Relaxed structures: TiNb2Mo

In TiNb2Mo, every Ti atom was replaced by Al or Hf. Each began in the structure of TiNb2Mo, and the atoms and the lattice relaxed within its symmetry.

TiNb2Mo (Immm), relaxed in PBEsol (Quantum ESPRESSO):
{"group": "Immm", "cell": {"a": 3.204, "b": 4.545, "c": 9.084}, "sites": [["Mo", "2c", 0, 0, 0.5], ["Nb", "4j", 0, 0.5, 0.2383], ["Ti", "2a", 0, 0, 0]]}

TiNb2Mo (Immm), relaxed in r2SCAN-L (VASP):
{"group": "Immm", "cell": {"a": 3.25, "b": 4.601, "c": 9.185}, "sites": [["Mo", "2c", 0, 0, 0.5], ["Nb", "4j", 0, 0.5, 0.2375], ["Ti", "2a", 0, 0, 0]]}

AlNb2Mo (Immm), relaxed in PBEsol (Quantum ESPRESSO):
{"group": "Immm", "cell": {"a": 3.341, "b": 4.477, "c": 8.804}, "sites": [["Al", "2a", 0, 0, 0], ["Mo", "2c", 0, 0, 0.5], ["Nb", "4j", 0, 0.5, 0.234]]}

AlNb2Mo (Immm), relaxed in r2SCAN-L (VASP):
{"group": "Immm", "cell": {"a": 3.391, "b": 4.512, "c": 8.839}, "sites": [["Al", "2a", 0, 0, 0], ["Mo", "2c", 0, 0, 0.5], ["Nb", "4j", 0, 0.5, 0.2354]]}

HfNb2Mo (Immm), relaxed in PBEsol (Quantum ESPRESSO):
{"group": "Immm", "cell": {"a": 3.256, "b": 4.663, "c": 9.317}, "sites": [["Hf", "2a", 0, 0, 0], ["Mo", "2c", 0, 0, 0.5], ["Nb", "4j", 0, 0.5, 0.2338]]}

HfNb2Mo (Immm), relaxed in r2SCAN-L (VASP):
{"group": "Immm", "cell": {"a": 3.297, "b": 4.722, "c": 9.422}, "sites": [["Hf", "2a", 0, 0, 0], ["Mo", "2c", 0, 0, 0.5], ["Nb", "4j", 0, 0.5, 0.2329]]}

HfNb2Mo (Immm), held on the lattice of TiNb2Mo, relaxed in r2SCAN (VASP):
{"group": "Immm", "cell": {"a": 3.241, "b": 4.599, "c": 9.152}, "sites": [["Hf", "2a", 0, 0, 0], ["Mo", "2c", 0, 0, 0.5], ["Nb", "4j", 0, 0.5, 0.2345]]}

HfNb2Mo (Immm), held on the lattice of TiNb2Mo, relaxed in PBEsol (Quantum ESPRESSO):
{"group": "Immm", "cell": {"a": 3.204, "b": 4.545, "c": 9.085}, "sites": [["Hf", "2a", 0, 0, 0], ["Mo", "2c", 0, 0, 0.5], ["Nb", "4j", 0, 0.5, 0.2358]]}

HfNb2Mo (Immm), held on the lattice of TiNb2Mo, relaxed in r2SCAN-L (VASP):
{"group": "Immm", "cell": {"a": 3.25, "b": 4.603, "c": 9.182}, "sites": [["Hf", "2a", 0, 0, 0], ["Mo", "2c", 0, 0, 0.5], ["Nb", "4j", 0, 0.5, 0.2348]]}
